Relaxed structures: amorphous Zn42Sn27W18Si13 oxide

A learned potential made each cell by melting and quenching, and DFT then relaxed it at 0 K.

A cell of the glass, with its volume free (O63Si5Sn10W6Zn15), relaxed in r2SCAN+rVV10:
99
Lattice="10.8786 0 0 0 10.8786 0 0 0 10.8786" pbc="T T T"
Zn 0.917 10.371 0.042
O 5.684 9.636 0.086
O 2.819 9.564 0.181
O 8.055 0.658 0.376
O 1.472 3.602 0.488
Zn 0.038 6.485 0.54
Zn 6.275 4.162 0.644
O 1.957 6.778 0.551
O 4.343 4.379 0.741
Sn 6.044 7.743 0.843
Sn 3.241 2.734 0.942
O 9.71 4.83 0.899
O 7.142 5.886 1.06
O 4.413 1.093 1.368
Sn 10.677 3.09 1.443
O 0.501 1.103 1.47
O 0.628 9.299 1.701
Si 8.646 5.74 1.784
O 9.533 7.111 1.782
O 4.319 7.437 1.847
Zn 3.525 5.695 1.873
Si 8.399 0.819 2.012
O 8.909 2.334 1.998
Sn 2.768 8.879 2.088
O 9.447 10.489 2.276
O 7.05 8.513 2.369
O 6.318 3.358 2.465
Si 0.344 10.756 2.588
Zn 8.943 8.593 2.803
O 2.969 2.602 2.938
O 4.43 9.802 3.036
O 2.049 10.682 2.969
O 7.209 0.771 3.111
O 0.112 3.743 3.339
O 8.416 5.134 3.253
Sn 3.748 0.804 3.402
O 2.534 5.456 3.444
Zn 6.335 9.909 3.405
O 2.413 8.017 3.809
W 6.618 2.784 4.077
O 10.839 0.217 4.168
Zn 1.918 3.625 4.183
O 5.215 1.737 4.473
O 8.413 2.587 4.719
Sn 9.577 4.352 4.658
O 8.946 8.604 4.706
Zn 4.084 8.93 4.924
W 2.315 6.457 5.047
O 6.299 4.216 5.105
Zn 9.37 0.948 5.17
O 3.386 10.789 5.336
Zn 1.471 0.201 5.409
O 0.575 6.739 5.38
O 5.932 9.729 5.366
O 1.742 2.168 5.505
Zn 10.553 8.382 5.773
O 2.642 4.877 5.899
O 8.478 5.328 5.96
O 3.423 7.482 6.034
O 0.005 4.084 6.086
O 6.561 7.133 6.085
Sn 7.585 8.926 6.167
O 8.635 10.645 6.491
Zn 4.78 0.013 6.731
Si 0.759 2.782 6.651
W 6.789 5.47 6.742
O 0.594 9.841 6.766
O 6.141 1.382 6.91
O 10.467 1.643 6.883
O 5.091 5.175 7.191
O 9.249 7.952 7.259
Zn 3.351 4.199 7.628
O 7.282 3.72 7.687
Sn 10.004 10.863 7.949
O 1.628 3.102 7.973
O 7.015 8.972 8.142
Zn 2.067 9.878 8.068
W 6.32 2.36 8.379
O 7.536 6.2 8.42
O 3.838 10.443 8.376
O 4.729 3.045 8.622
O 8.334 1.196 8.837
O 2.138 8.051 8.771
W 8.645 7.566 8.94
O 2.779 5.393 9.085
O 0.718 0.225 9.193
O 9.248 9.581 9.354
O 5.931 0.817 9.561
Zn 1.123 2.282 9.617
O 10.079 6.849 9.676
Sn 7.264 10.138 9.769
W 2.962 6.937 9.859
O 4.737 7.158 10.095
O 2.882 1.587 10.224
Si 8.523 1.991 10.275
O 7.272 3.036 10.272
Sn 4.186 0.043 10.361
O 10.047 2.467 10.383
O 7.667 8.111 10.484

A cell of the glass, with its volume free (O64Si4Sn10W7Zn15), relaxed in r2SCAN+rVV10:
100
Lattice="10.9263 0 0 0 10.9263 0 0 0 10.9263" pbc="T T T"
Zn 3.881 4.033 0.039
O 4.064 0.697 0.075
Si 1.03 4.748 0.147
O 10.763 8.594 0.308
O 6.724 0.999 0.548
O 10.405 4.39 0.517
O 1.246 6.337 0.525
O 1.587 0.099 0.715
Sn 3.289 9.85 0.834
O 2.068 3.828 1.001
O 7.188 8.675 0.995
O 9.448 10.783 1.021
O 8.738 6.496 1.141
O 5.101 3.248 1.226
Zn 6.563 4.484 1.405
Sn 8.445 1.528 1.469
Sn 0.183 9.941 1.83
Sn 5.199 1.333 1.919
Sn 9.632 5.069 2.249
O 6.11 6.183 2.24
O 1.987 8.88 2.19
O 4.58 10.328 2.315
O 8.188 3.647 2.36
W 7.97 7.822 2.533
O 10.114 1.853 2.639
O 9.479 8.741 2.693
Zn 1.834 3.895 2.925
O 3.657 7.091 2.901
O 7.068 1.426 3.023
O 4.006 1.637 3.524
O 0.194 4.804 3.457
W 4.849 5.794 3.573
O 8.472 6.203 3.61
Si 2.481 8.046 3.553
O 6.838 8.5 3.631
O 0.653 10.785 3.593
O 5.749 4.069 3.813
O 3.311 4.712 3.874
O 1.305 2.472 4.25
O 1.253 7.319 4.205
Zn 3.937 10.762 4.2
W 10.823 1.411 4.255
Sn 7.443 2.992 4.292
O 3.201 9.049 4.611
O 9.214 10.792 4.581
Zn 4.135 3.063 4.753
O 9.336 2.434 5.028
Zn 0.842 5.774 5.129
O 5.31 6.524 5.062
O 8.893 8.073 5.336
O 6.264 2.06 5.645
Sn 8.318 6.18 5.677
O 7.587 4.358 5.784
W 8.759 9.761 5.935
O 0.296 0.903 6.209
O 6.901 9.573 6.151
O 10.163 5.774 6.285
O 4.335 10.858 6.251
Zn 3.667 8.957 6.487
O 3.748 3.201 6.618
Sn 6.26 0.404 6.797
Zn 9.277 2.137 6.976
Zn 6.039 3.499 7.045
O 1.734 5.299 6.992
O 10.179 9.555 7.041
O 8.294 0.472 7.122
O 7.158 6.898 7.086
O 1.896 9.354 7.339
Zn 3.6 1.461 7.442
W 0.777 10.695 7.628
O 5.194 5.135 7.679
O 4.492 7.704 7.701
Si 5.754 6.656 7.787
Sn 3.192 4.466 8.14
Sn 0.005 5.305 8.071
O 5.434 1.567 8.159
O 10.107 3.359 8.184
O 7.528 3 8.297
O 2.038 0.915 8.368
O 9.135 5.443 9.057
O 0.201 7.122 9.166
O 6.264 10.079 9.203
O 10.789 10.803 9.156
O 3.41 2.913 9.416
O 6.208 6.993 9.41
W 8.613 3.631 9.541
O 1.199 4.477 9.489
Zn 3.702 7.459 9.569
O 8.343 8.562 9.621
O 3.615 5.595 9.792
Zn 5.674 1.046 9.906
Zn 9.194 6.932 10.236
W 6.523 8.632 10.19
Zn 9.512 9.948 10.204
Zn 2.339 1.474 10.298
O 2.286 8.553 10.292
Si 0.952 7.648 10.51
O 9.082 2.211 10.589
O 7.405 4.387 10.611
O 4.749 8.65 10.888

A cell of the glass, with its volume free (O61Si5Sn9W6Zn15), relaxed in r2SCAN+rVV10:
96
Lattice="10.9237 0 0 0 10.9237 0 0 0 10.9237" pbc="T T T"
Si 10.595 2.995 0.005
W 9.943 6.711 0.014
O 8.949 3.022 0.222
O 2.194 1.013 0.325
Zn 7.535 4.368 0.404
O 8.382 10.588 0.361
O 9.084 8.137 0.742
Zn 2.567 2.737 0.977
Si 5.302 10.293 1.227
O 0.638 3.257 1.25
O 10.755 5.901 1.351
O 5.754 8.74 1.486
O 0.004 9.957 1.477
Zn 1.994 10.418 1.464
Zn 7.238 7.626 1.673
O 4.396 4.63 1.773
O 7.142 5.766 1.764
W 9.227 10.037 1.896
O 3.839 10.239 1.948
O 6.188 0.489 1.962
O 3.151 7.07 1.971
O 7.181 3.108 2.251
Zn 0.54 4.558 2.714
Si 3.513 5.704 2.697
Zn 4.12 8.479 2.739
O 8.95 0.685 2.769
O 2.967 2.358 2.855
O 8.122 8.929 2.93
Sn 6.224 4.598 3.08
O 1.553 0.098 3.349
Sn 7.115 1.474 3.395
O 2.274 5.038 3.499
O 10.179 3.772 3.829
O 4.81 5.889 3.824
O 10.27 9.597 3.975
O 5.439 2.879 4.224
W 3.692 2.335 4.453
O 4.268 8.463 4.654
W 0.511 10.706 4.689
Zn 7.956 9.408 4.817
O 6.678 0.145 4.884
O 7.083 5.189 4.873
O 8.214 2.282 4.983
Si 9.8 2.769 4.968
O 3.77 0.695 5.066
O 10.818 1.478 5.174
Zn 5.078 10.133 5.372
O 2.806 3.32 5.648
Sn 5.635 6.636 5.624
O 1.309 6.942 5.569
Zn 2.333 5.219 5.663
O 6.924 8.14 5.849
O 1.563 9.854 5.858
O 8.955 10.499 6.147
Sn 2.844 8.198 6.154
O 9.798 3.537 6.435
O 3.841 6.398 6.405
Sn 8.044 4.652 6.623
Zn 7.535 1.106 6.664
O 10.22 8.462 6.87
O 4.227 9.448 7.015
O 6.56 5.877 7.325
O 9.266 6.104 7.269
Sn 0.277 6.752 7.342
O 1.273 4.996 7.532
Zn 7.723 7.399 7.601
O 7.465 3.129 7.763
Zn 0.216 3.288 7.807
W 9.461 9.828 7.808
O 6.215 10.869 7.844
O 4.932 2.896 7.93
O 1.915 7.935 7.944
O 1.418 1.852 8.17
O 8.795 0.713 8.292
Zn 3.235 2.435 8.443
O 8.267 8.841 8.72
W 4.837 10.181 8.737
O 3.39 0.326 8.754
O 0.004 10.139 8.796
Si 6.2 3.124 8.866
O 4.572 8.418 9.295
Zn 1.811 4.748 9.469
Sn 1.382 0.414 9.6
O 0.167 7.044 9.564
O 0.01 4 9.7
Sn 2.678 7.89 9.781
O 6.631 1.904 9.874
O 6.138 4.395 9.919
Sn 8.454 1.289 10.155
O 3.106 3.454 10.182
O 2.971 6.063 10.238
O 8.648 5.739 10.287
O 10.565 1.415 10.379
O 1.926 9.484 10.55
O 5.304 10.57 10.53
Zn 4.432 4.822 10.683

A cell of the glass, with its volume free (O64Si4Sn10W7Zn15), relaxed in r2SCAN+rVV10:
100
Lattice="10.9286 0 0 0 10.9286 0 0 0 10.9286" pbc="T T T"
Sn 5.584 3.753 0.067
Zn 2.286 4.012 0.08
O 9.335 4.244 0.15
O 10.097 1.119 0.509
O 0.955 5.317 0.544
O 4.083 5.399 0.627
O 7.267 0.064 0.668
W 5.834 9.365 0.749
Zn 9.069 7.973 0.811
O 7.367 2.909 1.024
O 6.665 5.29 1.021
O 7.159 8.332 1.174
Zn 1.452 8.402 1.214
O 4.42 8.372 1.274
O 0.929 10.346 1.371
O 4.815 2.513 1.626
W 8.4 4.524 1.868
O 8.994 6.187 1.912
O 2.354 3.467 2.001
W 10.03 0.172 2.14
Sn 6.665 1.351 2.082
O 9.413 9.472 2.081
O 5.469 10.517 2.215
Zn 0.675 4.454 2.286
Zn 5.18 5.633 2.358
O 9.851 3.626 2.678
Si 3.684 2.994 2.773
O 2.233 7.622 2.779
O 8.591 1.123 2.885
Zn 4.003 8.268 3.298
O 7.39 4.287 3.398
O 0.118 0.558 3.551
O 4.569 4.133 3.574
O 5.51 6.978 3.672
O 3.23 1.799 3.764
O 6.069 1.61 3.945
O 0.998 5.393 3.894
O 10.706 7.988 3.905
Zn 4.563 0.359 4.061
Zn 9.372 2.549 4.252
W 1.194 7.11 4.332
O 3.36 9.809 4.261
Zn 1.565 1.353 4.579
Sn 6.219 3.403 4.871
O 0.149 2.662 5.315
O 8.079 7.168 5.29
W 6.317 7.026 5.403
O 2.878 7.74 5.391
O 8.031 2.75 5.601
O 5.852 5.181 5.744
O 5.531 8.596 5.671
O 1.908 0.123 6.05
O 4.524 0.12 6.057
O 0.697 6.873 6.114
W 3.089 9.513 6.175
O 9.809 4.97 6.373
Zn 9.703 6.987 6.424
O 5.169 2.744 6.479
W 0.059 3.731 6.857
O 1.714 4.309 6.92
O 9.46 10.863 6.927
Zn 8.309 1.547 7.028
Si 5.048 1.246 7.094
O 1.668 8.973 7.237
Zn 0.44 0.324 7.287
Zn 2.094 6.235 7.318
O 7.507 9.143 7.342
O 6.158 6.83 7.369
O 6.505 0.785 7.706
Zn 5.236 5.008 7.7
O 4.036 9.167 7.759
O 10.752 2.124 7.868
O 9.986 8.412 7.857
Si 8.924 9.653 7.892
Sn 5.853 8.618 8.199
O 3.906 1.254 8.258
O 3.66 6.014 8.411
O 10.461 4.352 8.777
O 0.929 6.59 8.855
O 8.348 2.132 9.051
Sn 0.811 8.551 9.067
O 0.724 10.559 9.17
O 6.208 4.576 9.306
O 8.689 10.179 9.409
Sn 7.239 0.607 9.658
Si 4.057 1.662 9.801
Sn 10.03 2.712 9.877
O 5.809 9.986 9.85
O 3.735 3.245 10.034
Zn 7.074 6.119 10.033
O 8.757 6.857 10.034
O 5.626 7.57 9.985
O 5.655 1.775 10.184
Sn 10.494 5.891 10.164
Sn 3.743 6.845 10.221
O 2.5 8.371 10.341
O 1.047 2.499 10.369
Sn 1.312 0.586 10.793
O 3.278 0.628 10.754
O 10.879 7.977 10.925

A cell of the glass, with its volume free (O63Si5Sn10W6Zn15), relaxed in r2SCAN+rVV10:
99
Lattice="10.889 0 0 0 10.889 0 0 0 10.889" pbc="T T T"
Zn 4.062 3.554 0.221
Zn 8.522 6.503 0.211
O 6.859 5.442 0.389
O 10.572 0.464 0.647
O 2.787 7.841 0.592
O 7.362 0.329 0.798
W 1.143 1.441 0.795
Zn 0.011 4.478 0.941
Sn 0.824 7.415 0.865
O 5.656 2.709 1
W 4.504 8.151 1.088
O 6.438 8.756 1.053
O 2.946 2.489 1.352
Sn 7.251 3.811 1.517
O 9.837 6.91 1.457
O 8.909 9.417 1.709
Si 7.367 9.939 1.744
O 9.161 4.347 1.935
O 0.354 2.773 1.968
O 1.204 5.795 2.246
O 4.812 6.842 2.219
O 4.147 9.573 2.162
O 0.762 8.666 2.468
O 1.815 0.566 2.602
Sn 9.708 8.181 3.129
Sn 3.3 1.9 3.227
O 7.648 2.533 3.222
O 6.533 4.744 3.222
Zn 2.267 9.556 3.211
O 6.98 10.195 3.285
Sn 9.834 3.225 3.463
Zn 6.307 6.723 3.518
O 3.794 3.852 3.594
Si 0.883 5.714 3.838
O 8.088 7.229 3.764
O 5.038 1.202 4.006
Zn 5.184 9.943 3.971
O 9.851 1.435 4.179
Zn 0.686 0.806 4.29
Si 7.151 3.685 4.307
O 0.45 4.234 4.307
Zn 8.352 0.237 4.362
O 10.638 6.762 4.359
O 9.778 9.638 4.555
O 2.269 6.066 4.709
O 3.406 9.902 4.718
O 8.578 4.2 4.916
O 2.309 1.748 4.96
W 3.71 4.95 5
O 5.141 5.919 5.03
O 5.721 8.306 5.038
Zn 8.98 6.114 5.198
O 6.089 3.151 5.413
Si 5.654 1.562 5.514
O 0.984 10.376 5.728
O 7.023 0.714 5.79
Si 10.38 9.781 6.134
Sn 2.823 0.173 6.258
O 7.985 9.127 6.333
O 3.659 4.09 6.519
O 7.688 6.535 6.53
O 4.584 1.194 6.649
W 6.612 7.968 6.557
O 9.639 0.193 6.829
O 10.48 8.479 7.019
Sn 7.817 10.793 7.594
O 5.383 6.93 7.706
O 2.199 1.283 7.912
O 6.174 9.388 7.872
O 3.281 9.808 7.882
O 10.507 6.049 8.014
O 9.759 2.781 8.061
O 1.715 4.108 8.204
O 2.382 6.927 8.216
Zn 0.694 2.329 8.32
Zn 3.774 3.524 8.307
Zn 3.945 8.095 8.349
O 7.162 4.416 8.463
Zn 9.557 7.974 8.586
O 7.315 1.565 8.689
W 1.182 5.74 8.722
W 8.508 3.44 9.155
Sn 3.476 0.363 9.25
O 8.48 9.795 9.274
Sn 6.055 5.95 9.431
O 4.423 2.142 9.515
O 7.735 7.201 9.457
O 4.386 4.837 9.691
Zn 6.687 9.01 9.804
O 9.44 4.646 10.075
O 4.998 7.709 10.151
O 10.84 8.323 10.185
O 5.157 10.567 10.162
O 0.962 2.591 10.303
Sn 6.244 1.373 10.443
O 1.054 5.677 10.563
O 2.249 0.216 10.785
O 7.974 2.687 10.78
Zn 9.736 9.836 10.765

A cell of the glass, with its volume free (O64Si5Sn9W7Zn15), relaxed in r2SCAN+rVV10:
100
Lattice="10.9506 0 0 0 10.9506 0 0 0 10.9506" pbc="T T T"
O 5.555 8.323 0.05
O 9.155 3.361 0.152
O 10.871 8.634 0.179
Zn 2.492 6.329 0.527
O 6.745 2.426 0.721
O 9.155 0.244 0.81
O 8.444 8.053 0.812
O 6.074 6.028 0.852
O 10.38 5.532 0.997
O 2.532 8.206 0.99
Zn 1.267 1.135 1.087
Zn 4.858 1.967 1.109
Zn 6.757 4.295 1.086
O 0.577 2.948 1.526
O 2.952 2.045 1.658
Zn 6.734 7.911 1.719
Sn 10.15 7.596 1.79
O 2.103 5.199 1.999
Sn 9.711 3.654 2.165
O 6.999 10.385 2.249
O 8.097 4.737 2.336
O 4.192 9.717 2.422
O 1.525 10.614 2.351
W 2.372 3.542 2.604
W 2.484 9.172 2.58
O 9.805 9.627 2.649
W 8.64 0.021 2.696
O 8.992 1.841 2.81
O 0.957 7.872 2.913
O 4.07 3.826 3.23
O 5.484 1.727 3.275
Zn 5.428 10.748 3.472
O 6.703 7.541 3.6
Zn 7.734 5.945 3.73
O 9.53 7.03 3.673
O 10.244 4.336 3.992
O 1.497 3.149 4.069
O 6.559 4.253 4.425
O 2.712 9.141 4.486
O 8.294 10.725 4.506
W 5.328 3.039 4.571
Sn 0.196 7.491 4.809
Zn 7.356 8.823 4.804
O 10.639 1.364 5.014
O 0.122 9.559 5.24
O 5.717 9.93 5.205
O 2.912 1.171 5.331
W 10.639 3.157 5.35
O 1.745 6.547 5.423
O 3.915 3.859 5.699
Zn 4.308 8.752 5.698
Sn 1.772 10.618 5.714
O 5.931 2.083 5.982
Sn 9.597 10.77 6.101
O 9.15 3.359 6.271
O 8.614 8.937 6.292
Zn 6.359 0.213 6.628
Zn 2.596 2.499 6.637
O 0.906 3.577 6.564
O 10.439 7.109 6.731
O 5.564 5.62 6.807
O 8.17 0.774 6.975
Si 4.249 4.735 7.041
O 7.894 6.637 7.096
O 0.384 0.254 7.217
O 4.044 7.703 7.22
O 2.883 9.975 7.193
Zn 1.445 6.521 7.305
Si 9.065 7.737 7.336
Zn 7.761 2.669 7.405
O 2.85 5.202 7.762
Si 6.783 5.795 7.896
O 4.598 3.565 8.138
Si 3.109 8.648 8.109
O 5.585 10.354 8.211
O 7.261 4.355 8.421
O 2.278 2.27 8.603
O 1.71 7.984 8.627
O 9.167 8.403 8.771
Sn 0.568 1.182 8.966
O 7.027 1.826 9.02
O 10.76 3.039 9.225
O 9.869 5.642 9.172
O 6.273 6.666 9.162
O 9.655 0.406 9.384
Sn 3.059 3.978 9.455
O 3.703 9.186 9.547
Zn 5.939 3.276 9.562
W 5.435 10.003 9.938
O 3.905 6.155 10.208
W 10.55 4.543 10.276
O 1.462 4.932 10.26
Zn 1.631 9.112 10.326
O 7.259 10.232 10.292
O 1.376 0.132 10.422
Sn 9.175 9.483 10.405
Sn 8.222 1.528 10.513
Si 5.387 6.726 10.512
O 4.791 0.406 10.831
O 4.42 3.497 10.806
